Relaxed structures: F-43m ScPtSb(110) on P63/mmc BN(0001)

2 cells of ScPtSb(110) on 10 of BN(0001), with [1-10] along [1-100]; the film is strained by −1.3% and −3.3% in the plane and +1.9% along its normal. The learned potential PET-MAD placed the film on the substrate, for up to three pairs of terminations. DFT then relaxed up to 6 Å on each side of the interface, with the rest of the substrate held and the rest of the film rigid, and the same atoms of each slab alone.

The strained slab of F-43m ScPtSb(110) alone (20 Pt, 20 Sb and 20 Sc atoms), relaxed in r2SCAN+rVV10:
60
Lattice="0 4.3341 0 -12.5114 0 0 0 0 34.56" pbc="T T F"
Sb -10.811 0.7 6.813
Sb -4.555 0.7 6.813
Sc -7.579 0.701 7.094
Sc -1.323 0.701 7.094
Pt -9.155 2.868 7.215
Pt -2.9 2.868 7.215
Pt -12.24 0.7 9.319
Pt -5.984 0.7 9.319
Sc -10.634 2.867 9.278
Sb -7.525 2.867 9.307
Sc -4.378 2.867 9.278
Sb -1.269 2.867 9.306
Sb -10.672 0.7 11.568
Sc -7.492 0.7 11.579
Sb -4.417 0.7 11.568
Sc -1.236 0.7 11.579
Pt -9.068 2.867 11.577
Pt -2.813 2.867 11.577
Sb -7.537 2.867 13.85
Sb -1.282 2.867 13.85
Pt -12.19 0.7 13.851
Pt -5.935 0.7 13.851
Sc -10.609 2.868 13.851
Sc -4.354 2.868 13.851
Sb -10.665 0.7 16.133
Sc -7.481 0.701 16.134
Sb -4.409 0.7 16.133
Sc -1.226 0.701 16.134
Pt -9.062 2.867 16.134
Pt -2.807 2.867 16.134
Pt -12.19 0.7 18.417
Pt -5.935 0.7 18.417
Sc -10.609 2.868 18.416
Sb -7.537 2.867 18.415
Sc -4.354 2.868 18.416
Sb -1.282 2.867 18.415
Sb -10.665 0.7 20.698
Sc -7.481 0.701 20.699
Sb -4.409 0.7 20.698
Sc -1.226 0.701 20.699
Pt -9.062 2.867 20.699
Pt -2.807 2.867 20.699
Pt -12.19 0.7 22.982
Pt -5.935 0.7 22.982
Sc -10.609 2.868 22.982
Sb -7.537 2.867 22.981
Sc -4.354 2.868 22.982
Sb -1.282 2.867 22.981
Sb -10.644 0.702 25.247
Sb -4.388 0.702 25.247
Sc -7.492 0.702 25.269
Sc -1.236 0.702 25.269
Pt -9.07 2.868 25.259
Pt -2.814 2.868 25.259
Pt -12.275 0.704 27.361
Pt -6.019 0.704 27.361
Sc -10.674 2.873 27.468
Sc -4.418 2.873 27.468
Sb -7.642 2.869 27.739
Sb -1.387 2.869 27.739
